Relaxed structures: Ni9ZnGa2

One point defect at a time was put into Ni9ZnGa2: Ni vacancy (site 3 of 4); Ga-on-Ni antisite (site 3 of 4). The perfect cell has 48 atoms. Its lattice was held, and the atoms relaxed.

A neutral Ni vacancy (site 3 of 4) in Ni9ZnGa2 (P4/mmm), 48-atom cell, spin-polarized, relaxed in r2SCAN:
{"group": "I4mm", "cell": {"a": 7.078, "c": 21.203}, "sites": [["Ga", "8c", 0.2459, 0.2459, 0.1663], ["Ga", "8c", 0.25, 0.25, 0.8334], ["Ni", "2a", 0, 0, 0.0004], ["Ni", "2a", 0, 0, 0.3327], ["Ni", "2a", 0, 0, 0.4998], ["Ni", "2a", 0, 0, 0.6669], ["Ni", "2a", 0, 0, 0.8333], ["Ni", "4b", 0, 0.5, 0.0007], ["Ni", "4b", 0, 0.5, 0.1668], ["Ni", "4b", 0, 0.5, 0.3325], ["Ni", "8d", 0, 0.2476, 0.0839], ["Ni", "8d", 0, 0.2481, 0.2494], ["Ni", "8d", 0, 0.2493, 0.5839], ["Ni", "8d", 0, 0.2494, 0.7496], ["Ni", "8d", 0, 0.2504, 0.4165], ["Ni", "8d", 0, 0.2505, 0.9168], ["Zn", "8c", 0.2499, 0.2499, 0.5003]]}

A neutral Ni vacancy (site 3 of 4) in Ni9ZnGa2 (P4/mmm), 48-atom cell, spin-polarized, relaxed in PBEsol:
{"group": "I4mm", "cell": {"a": 7.056, "c": 21.146}, "sites": [["Ga", "8c", 0.2455, 0.2455, 0.1663], ["Ga", "8c", 0.25, 0.25, 0.8334], ["Ni", "2a", 0, 0, 0.0004], ["Ni", "2a", 0, 0, 0.3326], ["Ni", "2a", 0, 0, 0.5], ["Ni", "2a", 0, 0, 0.6668], ["Ni", "2a", 0, 0, 0.8334], ["Ni", "4b", 0, 0.5, 0.0004], ["Ni", "4b", 0, 0.5, 0.1667], ["Ni", "4b", 0, 0.5, 0.3328], ["Ni", "8d", 0, 0.2476, 0.0838], ["Ni", "8d", 0, 0.248, 0.2493], ["Ni", "8d", 0, 0.2496, 0.5839], ["Ni", "8d", 0, 0.2496, 0.7495], ["Ni", "8d", 0, 0.2501, 0.4166], ["Ni", "8d", 0, 0.2504, 0.9168], ["Zn", "8c", 0.2499, 0.2499, 0.5003]]}

A neutral Ga-on-Ni antisite (site 3 of 4) in Ni9ZnGa2 (P4/mmm), 48-atom cell, spin-polarized, relaxed in r2SCAN:
{"group": "I4mm", "cell": {"a": 7.078, "c": 21.203}, "sites": [["Ga", "2a", 0, 0, 0.1672], ["Ga", "8c", 0.2392, 0.2392, 0.6661], ["Ga", "8c", 0.2492, 0.2492, 0.3337], ["Ni", "2a", 0, 0, 0.0008], ["Ni", "2a", 0, 0, 0.3324], ["Ni", "2a", 0, 0, 0.4992], ["Ni", "2a", 0, 0, 0.6669], ["Ni", "2a", 0, 0, 0.8341], ["Ni", "4b", 0, 0.5, 0.1668], ["Ni", "4b", 0, 0.5, 0.3333], ["Ni", "4b", 0, 0.5, 0.4999], ["Ni", "8d", 0, 0.2498, 0.0845], ["Ni", "8d", 0, 0.2499, 0.7512], ["Ni", "8d", 0, 0.2499, 0.4166], ["Ni", "8d", 0, 0.25, 0.582], ["Ni", "8d", 0, 0.2502, 0.9168], ["Ni", "8d", 0, 0.2506, 0.2489], ["Zn", "8c", 0.2491, 0.2491, 0]]}

A neutral Ga-on-Ni antisite (site 3 of 4) in Ni9ZnGa2 (P4/mmm), 48-atom cell, spin-polarized, relaxed in PBEsol:
{"group": "I4mm", "cell": {"a": 7.056, "c": 21.146}, "sites": [["Ga", "2a", 0, 0, 0.1671], ["Ga", "8c", 0.2392, 0.2392, 0.6662], ["Ga", "8c", 0.249, 0.249, 0.3338], ["Ni", "2a", 0, 0, 0.0008], ["Ni", "2a", 0, 0, 0.3323], ["Ni", "2a", 0, 0, 0.4993], ["Ni", "2a", 0, 0, 0.6668], ["Ni", "2a", 0, 0, 0.8341], ["Ni", "4b", 0, 0.5, 0.1667], ["Ni", "4b", 0, 0.5, 0.3336], ["Ni", "4b", 0, 0.5, 0.4997], ["Ni", "8d", 0, 0.2497, 0.4167], ["Ni", "8d", 0, 0.2499, 0.7512], ["Ni", "8d", 0, 0.25, 0.9168], ["Ni", "8d", 0, 0.25, 0.0846], ["Ni", "8d", 0, 0.2501, 0.582], ["Ni", "8d", 0, 0.2508, 0.2487], ["Zn", "8c", 0.249, 0.249, 0]]}
